Relaxed surfaces of CuSbCs2Se4 (Fddd)

Miller indices refer to the conventional cell with roughly a = 6.2 Å, b = 14.2 Å, c = 25.0 Å. A slab's termination, or an adsorbate's site, needn't be the most stable one. Unless it was free, the lattice is the bulk crystal's, which may come from another functional.

A (311) slab (36 Cs, 18 Cu, 18 Sb and 72 Se atoms), relaxed in r2SCAN+rVV10 with the first 32 atoms held:
144
Lattice="14.0971 0 0 -3.5275 18.5697 0 0 0 34.5631" pbc="T T F"
Se 7.203 5.641 15.418
Cu 12.334 5.195 15.504
Se 3.369 4.746 15.569
Cs 4.925 13.681 15.639
Se 1.195 13.329 15.688
Sb 8.809 11.47 16.012
Cs 4.927 1.387 16.147
Se 1.197 1.039 16.216
Se 2.326 9.608 16.316
Cs -1.404 9.26 16.385
Sb 5.284 17.746 16.52
Se -1.199 15.887 16.844
Cs 9.168 15.535 16.893
Cu 5.286 5.452 17.028
Se 0.154 5.901 16.962
Se 10.418 5.006 17.113
Se 10.726 12.174 17.45
Cu 1.761 11.728 17.535
Se 6.892 11.278 17.601
Se 8.246 1.292 17.719
Cs 11.976 1.644 17.67
Sb -1.765 18.003 18.043
Se 4.72 7.571 18.247
Cs 8.45 7.92 18.178
Se 5.849 16.141 18.347
Cs 2.119 15.793 18.416
Sb 12.334 5.709 18.551
Cs 2.121 3.498 18.924
Se 5.852 3.85 18.875
Se 3.677 12.434 18.994
Se -0.156 11.539 19.145
Cu 8.809 11.985 19.059
Sb 1.814 10.164 8.133
Cs 9.664 1.666 8.301
Se 13.349 1.734 8.631
Cs 5.733 7.155 8.662
Se 9.232 8.243 8.732
Se 1.631 1.959 8.835
Se 4.226 3.676 8.942
Se 7.37 16.92 8.905
Se 6.624 3.639 8.982
Se 3.398 15.837 9.016
Cu -1.741 18.351 9.349
Se 1 12.041 9.492
Sb 8.679 10.505 9.628
Cs 4.85 12.539 9.687
Cu 12.706 3.524 9.86
Cs 5.13 0.306 10.003
Se 2.594 8.775 10.021
Cs -1.491 8.5 10.066
Se -1.473 16.242 10.167
Sb 5.358 16.606 10.278
Se 0.132 5.227 10.724
Cs 9.34 14.485 10.78
Se 10.551 3.946 10.947
Cu 5.441 4.149 10.963
Se 6.829 10.068 11.421
Cu 1.767 10.732 11.414
Se 10.532 11.003 11.37
Se 8.354 0.153 11.555
Cs 11.992 0.397 11.81
Se 4.685 6.224 12.035
Cs 8.525 6.936 12.006
Sb -2.02 17.824 12.149
Cs 1.902 14.874 12.214
Se 5.862 15.068 12.212
Sb 12.408 4.819 12.388
Cs 2.228 2.854 12.509
Se 5.997 2.735 12.85
Cu 8.623 10.914 12.853
Se 3.641 11.363 12.867
Se -0.109 10.493 12.996
Cu 5.304 17.159 13.437
Se 0.198 17.821 13.441
Cs 1.435 7.187 13.586
Se 10.444 16.469 13.623
Se 11.749 6.848 13.677
Sb 5.322 4.843 14.031
Cs -2.145 13.306 14.055
Se 13.048 3.209 14.179
Se 8.176 13.01 14.157
Cs 9.301 2.714 14.343
Sb 1.758 11.22 14.502
Cs 5.659 8.993 14.769
Se 9.377 9.371 14.802
Cu -1.731 17.358 14.884
Se 7.207 17.884 14.949
Se 3.389 17.061 15.046
Se 3.657 0.119 19.517
Se 10.409 17.866 19.614
Cu 5.25 18.391 19.679
Se 11.767 7.809 19.761
Cs 1.387 8.186 19.794
Sb 5.289 5.96 20.061
Cs -2.255 14.466 20.22
Se 12.968 4.169 20.406
Se 8.096 13.971 20.384
Cs 9.191 3.873 20.508
Sb 1.725 12.336 20.532
Se 10.7 0.71 20.94
Se 9.395 10.332 20.886
Cs 5.611 9.993 20.977
Cu 1.742 0.02 21.126
Se 3.321 17.929 21.122
Se 7.156 6.687 21.567
Se 3.405 5.816 21.696
Cu 12.52 6.266 21.711
Se 1.05 14.444 21.713
Cs 4.818 14.325 22.054
Sb 8.736 12.36 22.175
Cs 5.144 2.305 22.349
Se 1.184 2.112 22.351
Sb 5.539 17.926 22.414
Se 2.361 10.955 22.528
Cs -1.479 10.243 22.557
Cs 9.152 16.783 22.753
Se -1.308 17.026 23.008
Cu 5.279 6.448 23.149
Se 0.217 7.112 23.142
Se 10.612 6.177 23.193
Cu 1.606 13.031 23.6
Se 10.593 13.234 23.616
Cs 11.803 2.694 23.783
Se 6.915 11.953 23.84
Sb 1.688 0.573 24.285
Se 8.52 0.938 24.397
Se 4.453 8.404 24.542
Cs 8.537 8.68 24.497
Cs 1.917 16.873 24.56
Cu 8.438 13.656 24.703
Cs 2.197 4.64 24.876
Sb 12.464 6.674 24.935
Se 6.047 5.139 25.071
Cu 5.26 17.399 25.214
Se 3.649 1.342 25.547
Se 0.422 13.541 25.581
Se 2.821 13.504 25.621
Se 13.774 0.26 25.658
Se 5.415 15.221 25.728
Se 11.912 8.936 25.831
Cs 1.314 10.024 25.901
Se 7.795 15.446 25.932
Cs -2.618 15.514 26.262
Sb 5.232 7.016 26.43

A (122) slab (20 Cs, 10 Cu, 10 Sb and 40 Se atoms), relaxed in r2SCAN+rVV10 with the first 30 atoms held:
80
Lattice="14.0971 0 0 -7.0507 17.3727 0 0 0 27.1704" pbc="T T F"
Se 10.418 7.879 11.626
Se -4.722 14.459 11.693
Cu 5.286 8.191 11.957
Sb -5.288 16.877 11.957
Se 4.72 10.624 12.206
Se 0.154 8.517 12.272
Cs 9.17 4.417 12.533
Cs 8.45 10.866 12.466
Se 3.369 6.765 12.727
Se -1.197 4.659 12.793
Cu -1.763 7.092 13.042
Sb 1.761 15.778 13.042
Se 8.246 0.823 13.306
Se 7.203 7.403 13.373
Cs 11.976 1.08 13.552
Cs 2.121 3.318 13.619
Se -0.156 14.367 13.798
Se 5.852 3.574 13.864
Sb 5.286 5.992 14.128
Cu -5.288 14.679 14.128
Se 3.677 15.005 14.444
Se -5.854 17.111 14.378
Cs -2.123 17.353 14.638
Cs -1.404 10.905 14.704
Se 6.892 13.253 14.898
Se 2.326 11.147 14.964
Sb -1.763 4.893 15.214
Cu 1.761 13.579 15.214
Se -2.328 7.311 15.478
Se -3.371 13.891 15.544
Cs 8.889 8.503 8.204
Se -1.359 8.788 8.263
Se 3.305 11.242 8.465
Sb 8.695 2.55 8.611
Cu -1.859 10.889 8.961
Se 8.395 5.001 9.063
Cs 2.138 7.828 9.245
Se 7.343 11.68 9.18
Cs -1.992 5.08 9.334
Se 6.597 1.367 9.644
Se 5.709 8.009 9.561
Sb 5.257 10.489 9.718
Se 1.41 4.406 9.91
Se 10.65 1.877 10.162
Cs 4.985 4.49 10.201
Cu 1.543 2.229 10.275
Cs -1.457 15.388 10.252
Se -0.05 0.498 10.539
Se 2.168 15.507 10.634
Sb -1.747 9.188 10.839
Cu 8.555 0.998 10.914
Se 3.547 1.05 10.986
Se -2.299 11.777 10.999
Cs 5.601 14.296 11.091
Cs 1.511 11.95 11.523
Cs 5.535 9.82 15.647
Cs 1.445 7.475 16.08
Se 10.55 3.347 16.184
Se 9.346 9.993 16.171
Cu 5.542 3.399 16.257
Sb 8.793 12.582 16.332
Se 4.878 6.263 16.536
Se 0.05 3.9 16.631
Cu 12.554 2.169 16.896
Cs 8.503 6.382 16.918
Se 3.447 2.521 17.008
Cs 2.061 17.28 16.969
Se 5.636 17.364 17.26
Se 7.501 3.031 17.526
Sb 1.789 11.282 17.453
Se 1.338 13.761 17.61
Cs -5.059 16.69 17.837
Cs 4.908 13.943 17.926
Se -0.296 10.09 17.991
Se -1.349 16.77 18.107
Cu 8.905 10.881 18.209
Sb 5.402 1.847 18.56
Se 3.741 10.528 18.706
Se 8.405 12.983 18.908
Cs -1.842 13.267 18.967

A (122) slab (20 Cs, 10 Cu, 10 Sb and 40 Se atoms), relaxed in r2SCAN+rVV10 with the first 30 atoms held:
80
Lattice="14.0971 0 0 -7.0507 17.3727 0 0 0 27.1704" pbc="T T F"
Se 10.418 7.879 11.626
Se -4.722 14.459 11.693
Cu 5.286 8.191 11.957
Sb -5.288 16.877 11.957
Se 4.72 10.624 12.206
Se 0.154 8.517 12.272
Cs 9.17 4.417 12.533
Cs 8.45 10.866 12.466
Se 3.369 6.765 12.727
Se -1.197 4.659 12.793
Cu -1.763 7.092 13.042
Sb 1.761 15.778 13.042
Se 8.246 0.823 13.306
Se 7.203 7.403 13.373
Cs 11.976 1.08 13.552
Cs 2.121 3.318 13.619
Se -0.156 14.367 13.798
Se 5.852 3.574 13.864
Sb 5.286 5.992 14.128
Cu -5.288 14.679 14.128
Se 3.677 15.005 14.444
Se -5.854 17.111 14.378
Cs -2.123 17.353 14.638
Cs -1.404 10.905 14.704
Se 6.892 13.253 14.898
Se 2.326 11.147 14.964
Sb -1.763 4.893 15.214
Cu 1.761 13.579 15.214
Se -2.328 7.311 15.478
Se -3.371 13.891 15.544
Cs 8.923 8.627 8.159
Se -1.332 8.871 8.287
Sb 8.806 2.759 8.494
Se 3.297 11.264 8.469
Se 8.518 5.201 9.018
Cu -1.835 10.961 9.015
Cs 2.165 7.836 9.248
Se 7.328 11.751 9.19
Cs -1.905 5.169 9.332
Se 5.753 8.058 9.567
Sb 5.259 10.528 9.716
Se 6.944 1.622 9.849
Se 1.488 4.396 9.861
Se 10.731 1.986 10.05
Cs 5.049 4.554 10.152
Cu 1.609 2.226 10.291
Cs -1.417 15.581 10.25
Se -0.041 0.515 10.539
Se 2.251 15.605 10.621
Cu 8.898 0.733 10.937
Sb -1.756 9.224 10.864
Se 3.578 1.043 11.125
Se -2.296 11.822 11.057
Cs 5.655 14.324 11.147
Cs 1.518 11.967 11.523
Cs 5.528 9.804 15.647
Se 10.519 3.355 16.046
Cs 1.392 7.446 16.024
Se 9.342 9.949 16.114
Cu 5.199 3.664 16.234
Sb 8.803 12.547 16.306
Se 4.795 6.165 16.549
Se 0.041 3.883 16.632
Cu 12.488 2.172 16.879
Cs 8.463 6.19 16.92
Cs 1.997 17.217 17.019
Se 3.366 2.411 17.121
Se 12.609 0.001 17.31
Se 7.154 2.776 17.322
Sb 1.787 11.242 17.454
Se 1.293 13.713 17.603
Cs -5.146 16.601 17.838
Cs 4.882 13.934 17.922
Se -0.282 10.019 17.981
Cu 8.882 10.81 18.156
Se -1.472 16.57 18.153
Sb 5.291 1.638 18.677
Se 3.75 10.506 18.701
Se 8.378 12.899 18.883
Cs -1.877 13.144 19.012

A (137) slab (20 Cs, 10 Cu, 10 Sb and 40 Se atoms), relaxed in r2SCAN+rVV10 with the first 24 atoms held:
80
Lattice="11.6454 0 0 5.5756 17.9007 0 0 0 28.4974" pbc="T T F"
Se 14.139 16.09 12.335
Se 6.606 15.893 12.519
Cs 10.372 16.119 12.563
Sb 13.735 13.646 12.654
Sb 9.717 4.012 13.292
Cs 1.434 1.54 13.383
Se 5.201 1.765 13.428
Se 9.313 1.569 13.611
Cu 11.275 12.279 13.93
Cs 14.637 9.806 14.021
Se 6.775 10.041 14.057
Se 7.677 5.097 14.24
Se 10.854 9.826 14.257
Se 11.757 4.882 14.44
Cs 3.894 5.117 14.477
Cu 7.257 2.645 14.568
Se 9.219 13.355 14.886
Se 13.331 13.158 15.07
Cs 5.452 13.384 15.115
Sb 8.815 10.911 15.205
Sb 4.797 1.277 15.843
Cs 13.735 16.705 15.934
Se 5.856 16.931 15.979
Se 9.968 16.734 16.162
Sb 7.992 9.675 7.976
Cs 11.187 6.8 8.36
Se 3.52 7.066 8.381
Se 7.543 7.14 8.364
Cs 12.777 15.342 8.988
Se 4.941 15.464 9.022
Se 9.123 15.573 9.148
Se 10.148 10.18 9.18
Cs 13.957 10.463 9.408
Cu 4.171 0.001 9.535
Cu 5.555 7.935 9.481
Se 6.165 10.222 9.717
Se 1.976 0.945 9.78
Se 6.264 0.69 9.856
Cs 9.777 0.927 10.081
Sb 6.967 16.424 10.086
Cs 6.22 4.163 10.542
Sb 2.906 6.597 10.744
Se 10.03 4.514 10.865
Se 2.475 4.179 11.052
Cs 8.12 12.591 11.332
Cu 16.173 15.001 11.407
Se 11.749 12.724 11.462
Se 12.556 7.794 11.634
Se 4.143 12.546 11.725
Cs 8.733 7.976 11.781
Se 4.954 7.51 11.864
Cu 12.134 5.328 12.036
Cu 6.398 9.596 16.461
Se 13.578 7.413 16.634
Cs 9.799 6.947 16.717
Se 2.743 2.377 16.772
Se 5.976 7.129 16.864
Se 6.782 2.199 17.036
Cu 7.934 17.823 17.09
Cs 10.412 2.333 17.165
Se 4.411 10.744 17.446
Se 8.502 10.409 17.633
Sb 3.981 8.326 17.754
Cs 12.311 10.76 17.956
Cs 8.755 13.997 18.417
Sb 5.495 16.4 18.412
Se 12.268 14.234 18.641
Se 4.91 13.978 18.717
Se 12.366 4.701 18.781
Cu 12.977 6.988 19.016
Cu 14.361 14.923 18.963
Cs 4.575 4.46 19.09
Se 8.384 4.743 19.317
Se 14.985 17.251 19.349
Se 7.521 17.359 19.475
Cs 11.33 17.482 19.51
Se 10.989 7.783 20.133
Se 3.367 7.857 20.116
Cs 7.345 8.123 20.137
Sb 10.539 5.248 20.522
